Relaxed structures from a DFT study of gaseous Zn(NHMe); name: (methylamido)zinc

They can include metastable forms and fragments. An ion may have rearranged or come apart. Learned potentials proposed many of the starting structures.

The neutral form of Zn(NHMe) (1 C, 4 H, 1 N and 1 Zn atoms, doublet), relaxed in ωB97X-D3(BJ):
7
pbc="F F F"
Zn -0.679 -1.133 1.927
C -0.093 0.471 -0.458
N 0.168 -0.745 0.304
H -1.158 0.718 -0.414
H 0.461 1.353 -0.108
H 0.152 0.326 -1.518
H 1.149 -0.991 0.266

The cation of Zn(NHMe) (1 C, 4 H, 1 N and 1 Zn atoms, charge +1, singlet), relaxed in ωB97X-D3(BJ):
7
pbc="F F F"
Zn -0.61 -0.987 1.984
C -0.114 0.464 -0.468
N 0.106 -0.792 0.253
H -1.176 0.702 -0.507
H 0.449 1.313 -0.069
H 0.237 0.287 -1.492
H 1.108 -0.988 0.3

The anion of Zn(NHMe) (1 C, 4 H, 1 N and 1 Zn atoms, charge -1, singlet), relaxed in ωB97X-D3(BJ):
7
pbc="F F F"
Zn -0.884 -1.436 1.832
C -0.064 0.486 -0.454
N 0.29 -0.563 0.47
H -1.098 0.809 -0.26
H 0.557 1.401 -0.372
H -0.036 0.192 -1.522
H 1.236 -0.889 0.305
